Relaxed structures: Pm-3m CoGa(110) on F-43m BeTe(110)

2 cells of CoGa(110) on 1 of BeTe(110), with [1-10] along [1-10]; the film is strained by −0.5% and −0.5% in the plane and +0.5% along its normal. The learned potential PET-MAD placed the film on the substrate, for up to three pairs of terminations. DFT then relaxed up to 6 Å on each side of the interface, with the rest of the substrate held and the rest of the film rigid, and the same atoms of each slab alone.

The interface (10 Be, 12 Co, 12 Ga and 10 Te atoms), relaxed in r2SCAN+rVV10:
44
Lattice="3.9915 0 0 0 5.6448 0 0 0 44.8" pbc="T T F"
Te 0.005 1.301 7.21
Be 2.001 2.413 7.851
Be 0.002 0.013 9.292
Te 1.998 4.237 9.374
Te 0.002 1.399 11.338
Be 1.998 2.812 11.365
Be 0 0 13.335
Te 1.996 4.234 13.335
Te 0 1.411 15.331
Be 1.996 2.822 15.331
Be 0 0 17.327
Te 1.996 4.234 17.327
Te 0 1.411 19.322
Be 1.996 2.822 19.322
Be 0 0.004 21.322
Te 1.996 4.246 21.287
Be 1.99 2.768 23.194
Te 3.989 1.415 23.321
Te 2.037 4.227 25.167
Be 0.108 0.073 25.376
Co 1.55 0.126 27.318
Ga 3.622 1.59 27.257
Co 1.658 3.002 27.402
Ga 3.65 4.332 27.52
Ga 1.658 1.526 29.335
Co 3.646 0.142 29.43
Co 3.665 2.912 29.439
Ga 1.663 4.366 29.399
Co 1.659 0.126 31.394
Ga 3.655 1.531 31.425
Co 1.661 2.939 31.395
Ga 3.656 4.354 31.416
Co 3.657 0.121 33.404
Ga 1.661 1.533 33.428
Co 3.657 2.943 33.404
Ga 1.661 4.355 33.428
Co 1.658 0.12 35.392
Ga 3.654 1.533 35.425
Co 1.658 2.942 35.392
Ga 3.654 4.355 35.425
Co 3.651 0.121 37.319
Co 3.651 2.943 37.319
Ga 1.657 1.532 37.616
Ga 1.657 4.355 37.616

The strained slab of Pm-3m CoGa(110) alone (12 Co and 12 Ga atoms), relaxed in r2SCAN+rVV10:
24
Lattice="3.9915 0 0 0 5.6448 0 0 0 24" pbc="T T F"
Ga 3.664 1.534 6.804
Ga 3.663 4.356 6.799
Co 1.666 0.121 7.1
Co 1.667 2.945 7.099
Co 3.665 0.121 9.029
Ga 1.669 1.533 8.993
Co 3.665 2.943 9.029
Ga 1.669 4.356 8.993
Co 1.671 0.121 11.016
Ga 3.667 1.533 10.99
Co 1.671 2.944 11.015
Ga 3.667 4.355 10.99
Co 3.669 0.122 12.989
Ga 1.673 1.534 13.014
Co 3.669 2.944 12.989
Ga 1.673 4.356 13.014
Co 1.67 0.121 14.977
Ga 3.666 1.534 15.011
Co 1.67 2.943 14.977
Ga 3.666 4.356 15.011
Co 3.663 0.122 16.904
Co 3.663 2.944 16.904
Ga 1.669 1.533 17.201
Ga 1.669 4.356 17.201
